Relaxed surfaces of Ti15C12O6Ba (P63/mcm)

Miller indices refer to the conventional cell with roughly a = 5.3 Å, c = 32.7 Å. A slab's termination, or an adsorbate's site, needn't be the most stable one. Unless it was free, the lattice is the bulk crystal's, which may come from another functional.

A (0001) slab with Ba2Ti2O6 beyond the crystal's formula (6 Ba, 48 C, 30 O and 62 Ti atoms), relaxed in r2SCAN:
146
Lattice="5.2566 0 0 0 9.1047 0 0 0 54.7204" pbc="T T F"
Ti 2.736 7.068 9.353
O 0.973 7.015 9.486
O 3.23 8.621 9.983
O 3.346 5.593 10.073
Ba 0.554 4.962 11.014
Ba 0.277 9.052 11.065
O 4.487 1.434 13.141
O 4.51 7.535 13.126
O 1.808 2.996 13.167
O 4.477 4.491 13.175
O 1.795 5.99 13.167
O 1.81 9.041 13.183
Ti 0.957 1.471 14.236
Ti 3.568 2.969 14.165
Ti 3.572 6.008 14.181
Ti 0.954 7.511 14.242
Ti 3.569 9.043 14.204
Ti 0.964 4.474 14.293
C 2.714 1.455 15.42
C 0.072 2.967 15.442
C 2.719 4.489 15.429
C 0.07 6.008 15.444
C 2.715 7.521 15.421
C 0.074 9.042 15.44
Ti 4.458 1.452 16.726
Ti 1.835 2.968 16.74
Ti 4.456 4.489 16.734
Ti 1.833 6.007 16.74
Ti 4.458 7.525 16.727
Ti 1.829 9.041 16.734
C 0.956 1.453 17.954
C 3.583 2.97 17.953
C 0.957 4.488 17.958
C 3.583 6.006 17.955
C 0.956 7.524 17.954
C 3.582 9.041 17.954
Ti 2.708 1.453 19.214
Ti 0.079 2.971 19.214
Ti 2.707 4.489 19.214
Ti 0.079 6.006 19.214
Ti 2.708 7.524 19.214
Ti 0.078 9.041 19.211
C 4.459 1.454 20.47
C 1.831 2.971 20.472
C 4.46 4.488 20.471
C 1.831 6.006 20.472
C 4.459 7.523 20.471
C 1.831 9.041 20.471
Ti 0.954 1.451 21.692
Ti 3.582 2.974 21.693
Ti 0.958 4.488 21.693
Ti 3.582 6.003 21.693
Ti 0.954 7.526 21.692
Ti 3.587 9.041 21.693
C 2.707 1.453 22.995
C 0.078 2.971 22.995
C 2.706 4.488 22.99
C 0.078 6.006 22.995
C 2.707 7.523 22.995
C 0.078 9.041 22.989
Ti 4.457 1.463 24.201
Ti 1.829 2.961 24.201
Ti 4.474 4.488 24.203
Ti 1.829 6.016 24.201
Ti 4.457 7.514 24.201
Ti 1.846 9.041 24.202
O 0.94 1.432 25.27
O 3.568 2.993 25.27
O 0.977 4.488 25.27
O 3.568 5.984 25.27
O 0.94 7.545 25.27
O 3.606 9.041 25.27
Ba 2.704 4.488 27.36
Ba 0.077 9.041 27.36
O 0.94 1.432 29.45
O 3.568 2.993 29.45
O 0.977 4.488 29.45
O 3.568 5.984 29.45
O 0.94 7.545 29.45
O 3.606 9.041 29.45
Ti 4.457 1.463 30.519
Ti 1.829 2.961 30.519
Ti 4.474 4.488 30.518
Ti 1.829 6.016 30.519
Ti 4.457 7.514 30.519
Ti 1.846 9.041 30.518
C 2.707 1.453 31.725
C 0.078 2.971 31.725
C 2.706 4.488 31.731
C 0.078 6.006 31.725
C 2.707 7.523 31.725
C 0.078 9.041 31.731
Ti 0.954 1.451 33.028
Ti 3.582 2.974 33.028
Ti 0.958 4.488 33.027
Ti 3.582 6.003 33.028
Ti 0.954 7.526 33.028
Ti 3.587 9.041 33.028
C 4.459 1.454 34.25
C 1.831 2.971 34.249
C 4.46 4.488 34.249
C 1.831 6.006 34.249
C 4.459 7.523 34.25
C 1.831 9.041 34.249
Ti 2.708 1.453 35.507
Ti 0.079 2.971 35.507
Ti 2.707 4.489 35.507
Ti 0.079 6.006 35.506
Ti 2.708 7.524 35.507
Ti 0.078 9.041 35.509
C 0.956 1.453 36.767
C 3.583 2.97 36.767
C 0.957 4.488 36.762
C 3.583 6.006 36.766
C 0.956 7.524 36.766
C 3.582 9.041 36.766
Ti 4.458 1.452 37.994
Ti 1.835 2.968 37.98
Ti 4.456 4.489 37.987
Ti 1.833 6.007 37.98
Ti 4.458 7.525 37.993
Ti 1.829 9.041 37.986
C 2.714 1.455 39.301
C 0.072 2.967 39.278
C 2.719 4.489 39.292
C 0.07 6.008 39.276
C 2.715 7.521 39.3
C 0.074 9.042 39.28
Ti 0.964 4.474 40.427
Ti 0.957 1.471 40.485
Ti 3.572 6.008 40.539
Ti 0.954 7.511 40.478
Ti 3.569 9.043 40.517
Ti 3.568 2.969 40.556
O 4.477 4.491 41.546
O 1.81 9.041 41.537
O 4.487 1.434 41.58
O 1.808 2.996 41.553
O 1.795 5.99 41.554
O 4.51 7.535 41.594
Ba 0.554 4.962 43.706
Ba 0.277 9.052 43.655
O 3.346 5.593 44.648
O 3.23 8.621 44.737
O 0.973 7.015 45.234
Ti 2.736 7.068 45.367

A (0001) slab with Ba2Ti4O8 beyond the crystal's formula (6 Ba, 48 C, 32 O and 64 Ti atoms), relaxed in r2SCAN:
150
Lattice="5.2566 0 0 0 9.1047 0 0 0 54.7204" pbc="T T F"
Ti 5.136 5.745 8.832
Ti 2.506 7.667 8.832
O 3.331 6.012 8.988
O 0.702 7.4 8.997
O 0.348 4.441 9.842
O 2.978 8.972 9.84
Ba 2.732 4.358 11.116
Ba 0.104 9.061 11.116
O 1.885 5.907 13.135
O 4.514 7.511 13.135
O 4.5 1.388 13.152
O 1.872 2.926 13.152
O 4.453 4.427 13.165
O 1.825 8.991 13.165
Ti 0.988 1.41 14.241
Ti 3.617 2.903 14.242
Ti 0.963 4.437 14.227
Ti 3.61 5.953 14.223
Ti 0.982 7.465 14.223
Ti 3.592 8.982 14.227
C 2.734 1.397 15.436
C 0.106 2.916 15.436
C 2.733 4.436 15.437
C 0.107 5.95 15.424
C 2.735 7.468 15.424
C 0.105 8.982 15.437
Ti 4.487 1.393 16.738
Ti 1.859 2.92 16.738
Ti 4.482 4.434 16.737
Ti 1.859 5.949 16.732
Ti 4.487 7.469 16.732
Ti 1.854 8.984 16.738
C 0.982 1.398 17.957
C 3.61 2.916 17.957
C 0.981 4.434 17.955
C 3.61 5.951 17.954
C 0.982 7.467 17.954
C 3.609 8.984 17.955
Ti 2.734 1.398 19.214
Ti 0.105 2.916 19.214
Ti 2.734 4.433 19.213
Ti 0.105 5.951 19.213
Ti 2.734 7.467 19.213
Ti 0.105 8.985 19.213
C 4.485 1.398 20.472
C 1.857 2.915 20.472
C 4.486 4.433 20.472
C 1.857 5.951 20.471
C 4.485 7.467 20.471
C 1.857 8.985 20.472
Ti 0.98 1.395 21.692
Ti 3.608 2.918 21.692
Ti 0.985 4.433 21.692
Ti 3.608 5.948 21.692
Ti 0.98 7.471 21.692
Ti 3.613 8.985 21.692
C 2.733 1.398 22.995
C 0.104 2.916 22.995
C 2.733 4.433 22.99
C 0.104 5.95 22.995
C 2.733 7.468 22.995
C 0.104 8.985 22.99
Ti 4.482 1.408 24.201
Ti 1.854 2.906 24.201
Ti 4.499 4.433 24.202
Ti 1.854 5.96 24.201
Ti 4.482 7.458 24.201
Ti 1.871 8.985 24.202
O 0.966 1.376 25.27
O 3.595 2.937 25.27
O 1.004 4.433 25.27
O 3.595 5.929 25.27
O 0.966 7.489 25.27
O 3.632 8.985 25.27
Ba 2.731 4.433 27.36
Ba 0.103 8.985 27.36
O 0.966 1.376 29.45
O 3.595 2.937 29.45
O 1.004 4.433 29.451
O 3.595 5.929 29.451
O 0.966 7.489 29.451
O 3.632 8.985 29.451
Ti 4.482 1.408 30.519
Ti 1.854 2.906 30.519
Ti 4.499 4.433 30.518
Ti 1.854 5.96 30.519
Ti 4.482 7.458 30.519
Ti 1.871 8.985 30.518
C 2.733 1.398 31.725
C 0.104 2.916 31.725
C 2.733 4.433 31.731
C 0.104 5.95 31.725
C 2.733 7.468 31.725
C 0.104 8.985 31.731
Ti 0.98 1.395 33.028
Ti 3.608 2.918 33.028
Ti 0.985 4.433 33.028
Ti 3.608 5.948 33.029
Ti 0.98 7.471 33.029
Ti 3.613 8.985 33.028
C 4.485 1.398 34.248
C 1.857 2.915 34.248
C 4.486 4.433 34.248
C 1.857 5.951 34.249
C 4.485 7.467 34.249
C 1.857 8.985 34.248
Ti 2.734 1.398 35.506
Ti 0.105 2.916 35.506
Ti 2.734 4.433 35.507
Ti 0.105 5.951 35.508
Ti 2.734 7.467 35.508
Ti 0.105 8.985 35.507
C 0.982 1.398 36.764
C 3.61 2.916 36.764
C 0.981 4.434 36.765
C 3.61 5.951 36.766
C 0.982 7.467 36.766
C 3.609 8.984 36.765
Ti 4.487 1.393 37.982
Ti 1.859 2.92 37.982
Ti 4.482 4.434 37.983
Ti 1.859 5.949 37.988
Ti 4.487 7.469 37.988
Ti 1.854 8.984 37.983
C 2.734 1.397 39.284
C 0.106 2.916 39.284
C 2.733 4.436 39.283
C 0.107 5.95 39.296
C 2.735 7.468 39.296
C 0.105 8.982 39.283
Ti 0.988 1.41 40.479
Ti 3.617 2.903 40.479
Ti 0.963 4.437 40.494
Ti 3.61 5.953 40.497
Ti 0.982 7.465 40.497
Ti 3.592 8.982 40.494
O 4.5 1.388 41.568
O 1.872 2.926 41.568
O 4.453 4.427 41.555
O 1.885 5.907 41.586
O 4.514 7.511 41.586
O 1.825 8.991 41.555
Ba 2.732 4.358 43.604
Ba 0.104 9.061 43.604
O 0.348 4.441 44.878
O 2.978 8.972 44.88
O 3.331 6.012 45.732
O 0.702 7.4 45.723
Ti 5.136 5.745 45.889
Ti 2.506 7.667 45.888

A (0001) slab (4 Ba, 48 C, 24 O and 60 Ti atoms), relaxed in r2SCAN:
136
Lattice="5.2566 0 0 0 9.1047 0 0 0 48.3976" pbc="T T F"
Ba 0.015 0 8.234
O 1.73 0 9.954
O 4.403 1.471 9.963
O 1.751 3.017 10.039
O 4.38 4.552 10.034
O 1.751 6.088 10.039
O 4.403 7.633 9.963
Ti 3.492 3.059 11.001
Ti 0.876 4.552 10.976
Ti 3.492 6.046 11.001
Ti 3.481 0 11.122
Ti 0.888 1.556 11.113
Ti 0.888 7.549 11.113
C 2.641 4.552 12.247
C 5.246 0 12.291
C 2.63 1.518 12.275
C 0 3.036 12.264
C 0 6.068 12.264
C 2.63 7.586 12.275
Ti 1.743 0 13.589
Ti 4.378 1.523 13.575
Ti 1.756 3.044 13.568
Ti 4.385 4.552 13.551
Ti 1.756 6.06 13.568
Ti 4.378 7.582 13.575
C 3.504 0 14.8
C 0.877 1.519 14.796
C 3.504 3.036 14.786
C 0.876 4.552 14.782
C 3.504 6.069 14.786
C 0.877 7.586 14.796
Ti 0 3.036 16.05
Ti 2.63 4.552 16.047
Ti 0 6.069 16.05
Ti 5.254 0 16.054
Ti 2.627 1.519 16.053
Ti 2.627 7.586 16.053
C 1.753 0 17.311
C 4.38 1.518 17.309
C 1.751 3.035 17.307
C 4.38 4.552 17.305
C 1.751 6.07 17.307
C 4.38 7.587 17.309
Ti 3.508 0 18.532
Ti 0.875 1.515 18.531
Ti 3.503 3.038 18.53
Ti 0.879 4.552 18.529
Ti 3.503 6.066 18.53
Ti 0.875 7.589 18.531
C 5.255 0 19.827
C 2.627 1.518 19.833
C 5.256 3.035 19.832
C 2.627 4.552 19.827
C 5.256 6.07 19.832
C 2.627 7.587 19.833
Ti 1.767 0 21.04
Ti 4.378 1.528 21.04
Ti 1.749 3.025 21.038
Ti 4.393 4.552 21.039
Ti 1.749 6.079 21.038
Ti 4.378 7.577 21.04
O 3.527 0 22.108
O 0.86 1.496 22.108
O 3.489 3.057 22.108
O 0.899 4.552 22.108
O 3.489 6.048 22.108
O 0.86 7.609 22.108
Ba 5.254 0 24.2
Ba 2.626 4.552 24.198
O 3.527 0 26.29
O 0.861 1.496 26.29
O 3.489 3.057 26.289
O 0.899 4.552 26.29
O 3.489 6.048 26.289
O 0.861 7.609 26.29
Ti 1.765 0 27.359
Ti 4.377 1.527 27.359
Ti 1.749 3.025 27.358
Ti 4.395 4.552 27.357
Ti 1.749 6.08 27.358
Ti 4.377 7.578 27.359
C 5.256 0 28.571
C 2.627 1.517 28.565
C 5.255 3.035 28.565
C 2.627 4.552 28.57
C 5.255 6.07 28.565
C 2.627 7.588 28.565
Ti 3.507 0 29.869
Ti 0.875 1.514 29.868
Ti 3.503 3.037 29.867
Ti 0.88 4.552 29.866
Ti 3.503 6.068 29.867
Ti 0.875 7.591 29.868
C 1.751 0 31.092
C 4.38 1.517 31.09
C 1.752 3.034 31.088
C 4.381 4.552 31.087
C 1.752 6.07 31.088
C 4.38 7.587 31.09
Ti 2.629 1.516 32.348
Ti 5.256 3.034 32.344
Ti 2.626 4.552 32.344
Ti 5.256 6.071 32.344
Ti 2.629 7.589 32.348
Ti 0.002 0 32.35
C 3.505 0 33.616
C 0.876 1.516 33.611
C 3.505 3.033 33.601
C 0.876 4.552 33.598
C 3.505 6.071 33.601
C 0.876 7.589 33.611
Ti 1.756 0 34.847
Ti 4.384 1.508 34.83
Ti 1.75 3.029 34.822
Ti 4.371 4.552 34.809
Ti 1.75 6.075 34.822
Ti 4.384 7.597 34.83
C 2.629 1.516 36.134
C 0.002 3.034 36.123
C 2.618 4.552 36.107
C 0.002 6.071 36.123
C 2.629 7.589 36.134
C 0.013 0 36.15
Ti 3.516 2.997 37.285
Ti 0.853 4.552 37.276
Ti 3.516 6.108 37.285
Ti 3.505 0 37.421
Ti 0.863 1.494 37.397
Ti 0.863 7.611 37.397
O 1.752 0 38.364
O 4.379 1.536 38.359
O 1.774 3.081 38.435
O 4.358 4.552 38.444
O 1.774 6.024 38.435
O 4.379 7.569 38.359
Ba 2.643 4.552 40.163
